Relaxed surfaces of Cr2V2Al2O9 (P-3c1)

Miller indices refer to the conventional cell with roughly a = 4.9 Å, c = 13.4 Å. A slab's termination, or an adsorbate's site, needn't be the most stable one. Unless it was free, the lattice is the bulk crystal's, which may come from another functional.

A (01-12) slab (12 Al, 12 Cr, 54 O and 12 V atoms), relaxed in r2SCAN:
90
Lattice="4.9303 0 0 0 15.9063 0 0 0 24.0771" pbc="T T F"
O 0.773 1.851 7.324
O 1.692 9.804 7.324
O 1.712 4.565 7.428
O 0.753 12.519 7.428
O 0.891 7.137 7.47
O 1.574 15.09 7.47
V 0.161 3.62 7.707
V 2.305 11.573 7.707
Cr 2.344 0.92 7.872
Al 2.375 6.25 7.914
Cr 0.121 8.873 7.872
Al 0.09 14.203 7.914
O 3.91 5.16 8.328
O 3.386 7.761 8.31
O 3.485 13.113 8.328
O 4.01 15.715 8.31
O 3.383 2.534 8.415
O 4.013 10.487 8.415
Cr 4.915 1.428 9.1
V 4.908 6.634 9.12
Cr 2.481 9.381 9.1
V 2.488 14.587 9.12
Al 2.495 3.982 9.15
Al 4.901 11.935 9.15
O 0.825 3.212 9.55
O 1.641 11.165 9.55
O 1.701 0.563 9.637
O 1.778 5.777 9.586
O 0.764 8.517 9.637
O 0.687 13.73 9.586
O 4.095 1.402 10.937
O 3.234 4.053 10.874
O 3.3 9.355 10.937
O 4.161 12.007 10.874
O 4.27 6.773 10.973
O 3.125 14.726 10.973
Al 2.462 0.603 11.343
Al 0.003 8.556 11.343
Cr 0.007 3.21 11.354
V 2.481 5.916 11.351
Cr 2.458 11.164 11.354
V 4.914 13.869 11.351
O 1.554 2.085 11.992
O 1.489 7.415 12.038
O 0.911 10.039 11.992
O 0.976 15.368 12.038
O 0.91 4.792 12.085
O 1.555 12.745 12.085
V 4.914 0.961 12.726
Cr 2.458 3.667 12.723
Al 0.003 6.274 12.734
V 2.481 8.914 12.726
Cr 0.007 11.62 12.723
Al 2.462 14.227 12.734
O 3.125 0.104 13.104
O 3.3 5.475 13.14
O 4.27 8.057 13.104
O 4.095 13.428 13.14
O 4.161 2.823 13.203
O 3.234 10.777 13.203
O 0.764 6.314 14.44
O 1.701 14.267 14.44
O 0.687 1.1 14.491
O 1.64 3.665 14.527
O 1.778 9.054 14.491
O 0.825 11.618 14.527
Al 4.901 2.895 14.927
Al 2.495 10.848 14.927
V 2.488 0.243 14.957
Cr 2.481 5.449 14.977
V 4.908 8.196 14.957
Cr 4.915 13.402 14.977
O 3.485 1.717 15.749
O 4.013 4.343 15.662
O 3.91 9.67 15.749
O 3.383 12.296 15.662
O 3.385 7.069 15.766
O 4.01 15.022 15.766
Al 0.091 0.627 16.163
Cr 0.12 5.957 16.204
Al 2.374 8.58 16.163
Cr 2.345 13.91 16.204
V 2.304 3.257 16.371
V 0.161 11.21 16.371
O 0.753 2.311 16.65
O 0.89 7.693 16.607
O 1.712 10.264 16.65
O 1.575 15.647 16.607
O 1.692 5.026 16.753
O 0.773 12.979 16.753

A (0001) slab (4 Al, 4 Cr, 18 O and 4 V atoms), relaxed in r2SCAN with the first 12 atoms held:
30
Lattice="4.9303 0 0 -2.4651 4.2698 0 0 0 27.4751" pbc="T T F"
Cr 2.465 1.423 11.297
Cr 0 2.847 11.661
O 3.272 0.107 12.618
O 0.922 1.383 12.618
O 3.202 2.78 12.618
Al 0 0 13.485
V 2.465 1.423 13.99
O 1.432 0 14.834
O -0.716 1.24 14.834
O 1.749 3.03 14.834
V 0 2.847 15.678
Al 0 0 16.182
V 2.465 1.423 7.645
O 3.432 0 8.144
O 0.749 1.297 8.144
O -1.716 2.972 8.144
V 0 2.847 9.025
Al 0 0 9.364
O -0.73 1.472 10.338
O 1.555 2.902 10.338
O -0.825 4.165 10.338
O 0.742 1.458 17.075
O -1.573 2.898 17.075
O 0.832 4.183 17.075
Cr 2.465 1.423 18.149
Cr 0 2.847 18.337
O 1.702 0.042 19.328
O 4.043 1.453 19.328
O 1.65 2.775 19.328
Al 0 0 19.379

A (01-13) slab (16 Al, 16 Cr, 72 O and 16 V atoms), relaxed in r2SCAN:
120
Lattice="4.9303 0 0 -2.4651 18.5516 0 0 0 28.2752" pbc="T T F"
O 3.36 3.993 7.364
O 4.233 1.529 7.884
Al -0.062 3.227 7.992
O 0.856 4.764 7.967
O 0.77 17.501 8.311
V 2.625 0.76 8.356
O 1.48 2.395 8.671
V 2.468 4.185 8.793
Cr 0.056 6.259 8.89
O 1.582 14.94 8.955
Cr 2.352 16.715 9.013
O 3.12 6.015 9.211
O -1.526 18.38 9.255
O 0.74 12.426 9.396
Al 0.091 14.17 9.553
Al 0.05 1.377 9.697
O 4.17 3.286 9.699
O -0.915 15.714 9.664
O 1.663 9.753 9.828
V 2.287 11.561 9.857
Cr -0.001 17.443 10.143
O 3.309 0.724 10.232
O -1.449 13.178 10.177
O 0.811 7.149 10.426
Cr 0.064 8.996 10.545
V 2.491 14.777 10.675
O 1.727 4.529 10.796
O -0.936 10.648 10.778
O 1.723 16.719 10.822
Al 2.476 6.353 10.889
O 3.367 7.98 11.241
Al -0.04 12.208 11.213
O 0.771 1.809 11.339
O 0.687 14.032 11.287
V 0.033 3.748 11.356
Cr 2.459 9.684 11.661
O 1.624 11.524 11.745
O 3.903 5.396 11.798
O -0.795 17.806 11.947
Cr 2.487 1.112 11.981
V -0.028 6.972 12.245
O 0.754 8.914 12.328
O 3.402 2.835 12.359
O -1.791 15.285 12.458
Al 2.488 17.112 12.477
Al 2.476 4.4 12.722
O 1.762 6.199 12.7
O 4.028 0.132 12.865
O -0.774 12.608 12.884
V -0.003 14.533 12.992
Cr 0.009 1.84 13.236
O 0.814 3.698 13.259
O 3.294 10.015 13.449
O 1.005 16.119 13.398
Cr 2.456 11.869 13.511
V 0.011 17.734 13.84
O 1.727 1.099 13.859
O 1.56 13.56 13.929
O -0.706 7.488 13.986
Al -0.003 9.312 14.003
O 0.905 10.888 14.345
Al 2.467 15.135 14.271
O -1.76 16.959 14.288
O 3.203 4.797 14.415
V 2.453 6.714 14.434
Cr 0.009 12.579 14.763
O -0.83 14.433 14.825
O 1.46 8.329 14.877
O 4.115 2.198 15.015
Cr -0.01 4.056 15.038
V 2.468 9.915 15.283
O 0.902 5.764 15.409
O 3.238 11.84 15.39
Al 2.453 1.496 15.552
O 0.703 18.249 15.574
Al -0.023 7.336 15.797
O -0.675 9.163 15.817
O 1.528 3.061 15.916
O 1.711 15.533 15.946
V 2.493 17.476 16.03
Cr 2.443 4.784 16.293
O 3.26 6.641 16.328
O 1.027 0.5 16.477
O 0.841 12.923 16.529
Cr 0.006 14.764 16.613
V -0.034 2.148 16.918
O 4.159 4.087 16.936
O 1.778 10.415 16.987
O -0.903 16.468 17.034
Al 2.505 12.24 17.061
Al -0.012 18.094 17.385
O 3.203 1.367 17.478
O 0.742 7.729 17.453
O -1.53 13.8 17.496
V -0.026 9.671 17.599
Cr 2.4 15.452 17.729
O 1.654 17.299 17.848
O 1.62 5.172 18.042
Cr 2.465 7.005 18.132
O -1.016 11.27 18.097
V 0.177 12.887 18.417
O 0.801 14.695 18.446
O 0.76 2.61 18.576
Al -0.05 4.52 18.577
O 3.38 8.734 18.61
Al 2.373 10.278 18.722
O 1.725 12.021 18.878
O 3.991 6.068 19.019
O -0.656 18.433 19.063
Cr 0.113 7.733 19.262
O 0.883 9.508 19.32
Cr 2.408 18.189 19.384
V 2.462 1.711 19.482
O 3.45 3.502 19.603
V 2.305 5.137 19.918
O 1.695 6.947 19.963
O 4.073 1.132 20.307
Al 0.061 2.669 20.282
O 0.696 4.367 20.39
O 1.569 1.903 20.91

A (10-14) slab (16 Al, 16 Cr, 72 O and 16 V atoms, net moment 1.9 μB), relaxed in r2SCAN:
120
Lattice="4.9303 0 0 0 21.7205 0 0 0 25.112" pbc="T T F"
O 1.551 9.371 7.416
O 3.515 20.231 7.396
O 1.496 2.115 7.459
O 0.644 12.213 8.003
O 0.668 4.62 8.11
O 4.292 15.391 8.12
O 0.847 19.143 8.133
O 4.202 1.12 8.15
O 4.12 8.24 8.154
V 0.103 10 8.178
V 4.793 20.933 8.239
Al 0.092 2.897 8.44
Cr 4.913 6.468 8.423
Cr 0.162 17.348 8.399
Al 0.1 13.851 8.632
V 2.474 1.53 8.684
Al 2.503 8.724 8.808
Al 2.438 19.62 8.792
Cr 2.441 5.095 8.852
V 2.337 12.225 8.873
O 1.725 6.996 9.039
Cr 2.668 16.005 8.992
O 3.211 17.901 8.978
O 1.72 21.432 9.042
O 3.328 3.322 9.058
O 3.208 10.577 9.139
O 1.788 14.239 9.088
O 0.958 2.355 9.95
O 0.976 9.616 9.926
O 3.975 13.186 9.912
O 3.941 20.484 9.88
O 3.994 5.881 9.969
O 1.044 16.732 10.007
O 3.187 1.28 10.73
O 3.109 8.57 10.673
O 1.807 19.483 10.662
O 1.736 12.101 10.766
O 3.335 15.778 10.797
O 1.617 4.936 10.888
Al 2.464 21.315 10.917
Cr 2.465 3.138 10.952
V 2.439 6.751 10.973
Al 2.46 10.352 10.963
Cr 2.494 13.968 10.98
V 2.495 17.711 10.967
V 4.928 8.98 11.425
V 0.016 19.876 11.422
Cr 4.922 1.801 11.549
Al 4.896 5.373 11.529
Cr 4.929 12.619 11.588
Al 0.069 16.239 11.556
O 0.815 0.008 11.686
O 4.1 10.83 11.744
O 0.736 14.503 11.749
O 4.263 18.054 11.733
O 4.183 3.671 11.777
O 0.654 7.195 11.8
O 3.437 6.213 12.542
O 1.545 9.86 12.515
O 3.389 20.758 12.468
O 1.536 2.572 12.621
O 3.406 13.417 12.618
O 1.464 17.076 12.57
O 0.745 19.657 13.323
O 4.109 1.593 13.401
O 0.636 5.262 13.424
O 4.158 8.772 13.387
O 0.826 12.398 13.387
O 4.245 16.132 13.356
Cr 0.007 21.534 13.531
Al 4.847 7.053 13.582
Cr 0.009 10.626 13.551
Al 0.048 17.951 13.583
V 4.909 3.437 13.677
V 0.023 14.293 13.705
V 2.515 16.511 14.125
Cr 2.463 20.223 14.127
Al 2.458 2.013 14.166
V 2.417 5.59 14.152
Cr 2.429 9.307 14.163
Al 2.458 12.894 14.162
O 3.314 18.423 14.295
O 1.737 0.328 14.358
O 3.116 3.822 14.45
O 1.579 7.512 14.35
O 3.2 11.17 14.374
O 1.766 14.66 14.397
O 3.866 6.563 15.126
O 0.995 17.444 15.1
O 3.982 20.984 15.138
O 0.984 2.821 15.223
O 0.947 10.088 15.233
O 3.906 13.689 15.205
O 1.706 12.687 15.99
O 3.142 16.291 16.046
O 1.646 19.964 16.03
O 3.211 1.871 16.06
Cr 2.252 7.282 16.148
O 3.135 9.043 16.06
Cr 2.6 18.217 16.093
O 1.713 5.39 16.152
Al 2.488 3.676 16.317
V 2.594 11.052 16.267
Al 2.44 14.564 16.294
V 2.483 0.062 16.414
Al 4.823 9.43 16.515
Al 4.865 20.436 16.637
Cr 4.762 5.943 16.725
Cr 0.109 16.853 16.693
O 0.751 0.446 16.939
V 0.132 2.374 16.863
V 4.829 13.302 16.928
O 0.82 15.015 16.949
O 4.255 18.715 16.941
O 4.081 4.144 16.982
O 0.629 7.89 17.026
O 4.278 11.064 17.143
O 3.457 21.197 17.639
O 1.419 3.052 17.714
O 3.386 13.902 17.698
